Relaxed surfaces of BaRu2As2 (I4/mmm)

Miller indices refer to the conventional cell with roughly a = 4.2 Å, c = 12.3 Å. A slab's termination, or an adsorbate's site, needn't be the most stable one. Unless it was free, the lattice is the bulk crystal's, which may come from another functional.

A (001) slab (8 As, 4 Ba and 8 Ru atoms), relaxed in r2SCAN:
20
Lattice="5.8874 0 0 0 5.8874 0 0 0 28.1962" pbc="T T F"
Ba 0 0 8.337
As 2.944 0 9.727
As 0 2.944 9.727
Ru 1.486 1.486 10.999
Ru 4.402 1.486 10.999
Ru 1.486 4.402 10.999
Ru 4.402 4.402 10.999
As 0 0 12.21
As 2.944 2.944 12.231
Ba 2.944 0 14.098
Ba 0 2.944 14.098
As 0 0 15.966
As 2.944 2.944 15.986
Ru 1.458 1.458 17.198
Ru 4.429 1.458 17.198
Ru 1.458 4.429 17.198
Ru 4.429 4.429 17.198
As 2.944 0 18.469
As 0 2.944 18.469
Ba 2.944 2.944 19.859

A (001) slab with C added as an adsorbate (16 As, 8 Ba, 1 C and 16 Ru atoms), relaxed in r2SCAN with the first 22 atoms held:
41
Lattice="5.8874 5.8874 0 -5.8874 5.8874 0 0 0 28.1962" pbc="T T F"
Ba 0 0 7.087
Ba 0 5.887 7.087
As 0 2.944 8.477
As -2.944 5.887 8.477
As 2.944 5.887 8.477
As 0 8.831 8.477
Ru -1.486 1.486 9.749
Ru 1.486 1.486 9.749
Ru -4.402 4.402 9.749
Ru -1.486 4.402 9.749
Ru 1.486 4.402 9.749
Ru 4.402 4.402 9.749
Ru -1.486 7.373 9.749
Ru 1.486 7.373 9.749
As 0 0 10.96
As -2.944 2.944 10.981
As 2.944 2.944 10.981
As 0 5.887 10.96
Ba 0 2.944 12.848
Ba -2.944 5.887 12.848
Ba 2.944 5.887 12.848
Ba 0 8.831 12.848
As 0 0.04 14.669
As 0 5.929 14.745
As -2.944 8.814 14.718
As 2.944 8.814 14.718
Ru -1.486 4.434 15.922
Ru 1.486 4.434 15.922
Ru -4.422 7.343 15.94
Ru 4.422 7.343 15.94
Ru -1.398 10.271 15.903
Ru 1.398 10.271 15.903
Ru -1.438 7.386 16.039
Ru 1.438 7.386 16.039
C 0 9.013 16.612
As 0 2.96 17.182
As -2.995 5.86 17.211
As 2.995 5.86 17.211
As 0 7.69 18.075
Ba -2.94 2.978 18.626
Ba 2.94 2.978 18.626

A (001) slab (16 As, 8 Ba and 16 Ru atoms), relaxed in r2SCAN with the first 22 atoms held:
40
Lattice="5.8874 5.8874 0 -5.8874 5.8874 0 0 0 28.1962" pbc="T T F"
Ba 0 0 7.087
Ba 0 5.887 7.087
As 0 2.944 8.477
As -2.944 5.887 8.477
As 2.944 5.887 8.477
As 0 8.831 8.477
Ru -1.486 1.486 9.749
Ru 1.486 1.486 9.749
Ru -4.402 4.402 9.749
Ru -1.486 4.402 9.749
Ru 1.486 4.402 9.749
Ru 4.402 4.402 9.749
Ru -1.486 7.373 9.749
Ru 1.486 7.373 9.749
As 0 0 10.96
As -2.944 2.944 10.981
As 2.944 2.944 10.981
As 0 5.887 10.96
Ba 0 2.944 12.848
Ba -2.944 5.887 12.848
Ba 2.944 5.887 12.848
Ba 0 8.831 12.848
As 0 5.881 14.715
As -2.946 8.826 14.732
As 2.946 8.826 14.732
As 0 11.773 14.714
Ru -1.458 4.424 15.946
Ru 1.458 4.424 15.946
Ru -4.429 7.342 15.946
Ru -1.459 7.342 15.943
Ru 1.459 7.342 15.943
Ru 4.429 7.342 15.946
Ru -1.459 10.313 15.941
Ru 1.459 10.313 15.941
As 0 2.94 17.22
As -2.943 5.883 17.216
As 2.943 5.883 17.216
As 0 8.83 17.211
Ba -2.941 8.826 18.605
Ba 2.941 8.826 18.605

A (001) slab with O added as an adsorbate (16 As, 8 Ba, 1 O and 16 Ru atoms), relaxed in r2SCAN with the first 22 atoms held:
41
Lattice="5.8874 5.8874 0 -5.8874 5.8874 0 0 0 28.1962" pbc="T T F"
Ba 0 0 7.087
Ba 0 5.887 7.087
As 0 2.944 8.477
As -2.944 5.887 8.477
As 2.944 5.887 8.477
As 0 8.831 8.477
Ru -1.486 1.486 9.749
Ru 1.486 1.486 9.749
Ru -4.402 4.402 9.749
Ru -1.486 4.402 9.749
Ru 1.486 4.402 9.749
Ru 4.402 4.402 9.749
Ru -1.486 7.373 9.749
Ru 1.486 7.373 9.749
As 0 0 10.96
As -2.944 2.944 10.981
As 2.944 2.944 10.981
As 0 5.887 10.96
Ba 0 2.944 12.848
Ba -2.944 5.887 12.848
Ba 2.944 5.887 12.848
Ba 0 8.831 12.848
As 2.944 2.995 14.749
As 0.051 5.887 14.732
As 5.836 5.887 14.732
As 2.944 8.78 14.749
Ru 1.433 1.491 15.918
Ru -1.433 4.397 15.918
Ru -1.433 7.378 15.918
Ru 1.433 10.284 15.918
Ru 1.464 4.43 16.007
Ru 4.423 4.43 16.007
Ru 1.464 7.344 16.007
Ru 4.423 7.344 16.007
As -2.944 5.887 16.991
As 0 2.944 17.263
As 2.944 5.887 17.316
As 0 8.831 17.263
Ba -2.944 3.262 18.742
Ba -2.944 8.513 18.742
O -2.944 5.887 18.795

A (001) slab with O added as an adsorbate (16 As, 8 Ba, 1 O and 16 Ru atoms), relaxed in r2SCAN with the first 22 atoms held:
41
Lattice="5.8874 5.8874 0 -5.8874 5.8874 0 0 0 28.1962" pbc="T T F"
Ba 0 0 7.087
Ba 0 5.887 7.087
As 0 2.944 8.477
As -2.944 5.887 8.477
As 2.944 5.887 8.477
As 0 8.831 8.477
Ru -1.486 1.486 9.749
Ru 1.486 1.486 9.749
Ru -4.402 4.402 9.749
Ru -1.486 4.402 9.749
Ru 1.486 4.402 9.749
Ru 4.402 4.402 9.749
Ru -1.486 7.373 9.749
Ru 1.486 7.373 9.749
As 0 0 10.96
As -2.944 2.944 10.981
As 2.944 2.944 10.981
As 0 5.887 10.96
Ba 0 2.944 12.848
Ba -2.944 5.887 12.848
Ba 2.944 5.887 12.848
Ba 0 8.831 12.848
As 2.944 3.006 14.702
As 0.069 5.887 14.696
As 5.818 5.887 14.696
As 2.944 8.768 14.702
Ru 1.434 1.5 15.857
Ru -1.434 4.387 15.857
Ru -1.434 7.387 15.857
Ru 1.434 10.275 15.857
Ru 1.478 4.426 15.989
Ru 4.409 4.426 15.989
Ru 1.478 7.349 15.989
Ru 4.409 7.349 15.989
As -2.944 5.887 16.9
As 0 2.944 17.202
As 0 8.831 17.202
As 2.944 5.887 17.263
Ba -2.944 3.813 19.229
Ba -2.944 7.962 19.229
O -2.944 5.887 20.129
